Relaxed structures from a DFT study of N on O's site in amorphous Ga2O3

They can include metastable forms and reference structures, such as a clean host or a free molecule. Learned potentials proposed many of the starting structures, and made any amorphous part.

A periodic cell (Ga72NO107, charge -1), relaxed in HSE06:
180
Lattice="12.9124 0 0 0 12.9124 0 0 0 12.9124" pbc="T T T"
Ga 10.251 6.559 0.035
O 4.165 6.933 0.209
O 4.494 3.147 0.277
Ga 7.796 1.917 0.641
Ga 0.321 3.323 0.699
O 0.427 8.865 0.778
O 11.369 3.43 0.938
O 0.929 1.641 0.975
O 7.435 10.22 0.978
Ga 8.24 11.851 0.991
O 9.242 5.18 1.084
O 7.047 0.314 1.202
Ga 0.94 10.541 1.274
O 2.746 10.958 1.312
Ga 7.438 5.074 1.364
O 11.47 6.291 1.414
Ga 0.417 6.426 1.383
Ga 10.909 0.308 1.591
O 6.935 3.295 1.648
O 0.217 12.218 1.59
O 9.361 1.449 1.695
O 1.063 4.652 1.739
Ga 4.148 9.813 1.713
Ga 3.685 12.557 1.711
O 4.511 5.078 1.838
O 9.945 11.619 1.778
Ga 5.063 3.213 2.054
Ga 4.758 7.023 2.108
Ga 10.649 4.633 2.245
O 5.62 8.765 2.194
O 4.809 1.266 2.301
O 3.172 8.268 2.292
O 6.841 6.423 2.422
O 5.045 11.457 2.421
Ga 0.743 0.82 2.734
Ga 6.321 0.094 2.91
O 11.77 0.961 3.047
Ga 6.867 9.9 2.971
O 2.561 0.243 3.053
O 0.51 7.12 3.115
O 1.01 10.106 3.224
O 7.697 11.636 3.212
Ga 1.772 8.445 3.414
Ga 9.005 1.897 3.465
O 9.541 3.641 3.457
Ga 0.787 4.266 3.54
Ga 9.459 10.968 3.483
O 11.963 4.871 3.641
O 1.204 2.506 3.736
O 8.622 9.316 3.665
O 4.228 3.253 3.756
O 7.25 1.513 3.854
Ga 3.808 1.393 3.982
O 9.77 6.3 4.029
O 4.683 6.551 3.985
Ga 11.759 6.748 4.064
Ga 6.51 6.36 4.212
Ga 3.826 4.954 4.349
O 11.122 8.494 4.37
Ga 1.497 11.306 4.544
O 5.298 0.181 4.613
O 2.001 5.214 4.574
O 10.886 11.276 4.585
O 0.583 12.889 4.686
O 9.796 0.89 4.782
O 7.183 4.726 4.763
Ga 9.049 4.758 4.816
Ga 9.223 7.93 4.8
O 5.983 10.096 4.762
Ga 11.566 0.248 4.896
O 3.171 10.665 5.03
O 2.166 8.066 5.22
Ga 4.815 11.438 5.234
O 7.293 7.617 5.294
Ga 1.214 1.793 5.482
Ga 11.701 9.833 5.46
O 2.981 1.165 5.603
Ga 6.659 1.301 5.621
O 12.283 1.899 5.757
O 12.49 6.457 5.847
Ga 1.421 6.518 5.858
O 0.479 10.433 5.862
O 4.655 4.977 6.02
Ga 6.375 8.963 6.177
O 8.051 2.53 6.285
Ga 6.257 4.031 6.325
O 9.956 4.5 6.402
Ga 2.931 9.295 6.446
O 7.678 0.01 6.542
O 5.37 2.353 6.457
O 9.809 7.392 6.503
Ga 9.317 0.89 6.563
O 1.816 2.935 6.871
O 4.633 8.649 6.918
O 10.913 12.708 6.882
Ga 11.204 5.72 7.003
O 5.111 11.838 7.056
Ga 3.554 2.085 7.199
O 7.529 9.976 7.226
O 2.181 5.738 7.335
O 11.665 9.398 7.31
Ga 11.848 2.569 7.357
Ga 8.677 3.726 7.628
N 7.232 4.882 7.618
Ga 3.971 5.377 7.647
O 2.458 10.701 7.625
Ga 6.869 11.666 7.584
O 12.341 4.304 7.672
Ga 0.594 10.078 7.701
O 10.063 2.143 7.825
O 1.506 8.412 7.791
Ga 10.437 8.205 7.981
Ga 1.264 4.271 8.065
O 3.231 0.651 8.366
O 3.873 3.678 8.383
Ga 3.829 11.556 8.505
Ga 11.775 12.742 8.495
O 12.597 1.515 8.695
O 10.767 6.418 8.697
O 4.899 6.456 8.741
Ga 6.787 6.208 8.763
O 6.744 8.131 8.806
Ga 4.891 8.497 8.843
O 12.885 11.326 9.001
Ga 7.808 9.655 9.219
O 4.99 10.284 9.263
O 7.581 11.626 9.258
O 9.565 8.936 9.351
O 9.127 3.779 9.5
Ga 1.758 7.802 9.502
Ga 9.877 1.87 9.705
O 1.456 3.522 9.69
O 10.524 0.065 9.843
O 1.146 6.151 9.769
O 8.081 1.383 9.868
Ga 9.712 5.505 9.937
Ga 2.615 0.774 10.107
Ga 4.273 3.647 10.171
O 8.022 6.232 10.191
O 3.466 8.173 10.184
O 3.205 11.936 10.317
Ga 0.107 2.476 10.421
O 6.045 3.968 10.364
O 0.639 8.928 10.551
O 3.896 1.932 10.746
Ga 12.891 10.642 10.745
O 11.176 2.573 10.848
Ga 7.383 2.878 10.773
Ga 7.412 12.724 10.813
O 1.027 0.976 11.056
O 8.195 9.864 11.108
Ga 1.542 5.084 11.171
O 3.431 4.863 11.331
Ga 9.841 8.996 11.258
O 11.078 10.537 11.298
Ga 10.447 12.241 11.528
O 10.466 5.253 11.579
O 6.13 8.222 11.57
O 6.118 11.602 11.609
Ga 4.279 11.467 11.698
Ga 7.334 6.853 11.795
O 11.203 7.859 11.849
Ga 4.282 8.161 11.826
O 6.559 1.477 11.874
O 0.443 3.771 11.885
Ga 0.087 8.072 12.101
O 8.747 12.457 12.138
O 8.662 2.922 12.207
Ga 6.727 9.899 12.232
O 0.821 11.359 12.157
Ga 4.777 1.589 12.329
Ga 10.412 3.54 12.264
O 0.967 6.489 12.525
O 8.827 7.646 12.489
O 4.447 9.85 12.622
Ga 0.449 0.17 12.744
O 11.447 0.349 12.71
O 6.511 5.474 12.691
O 3.913 0.046 12.819
Ga 4.567 5.085 12.852
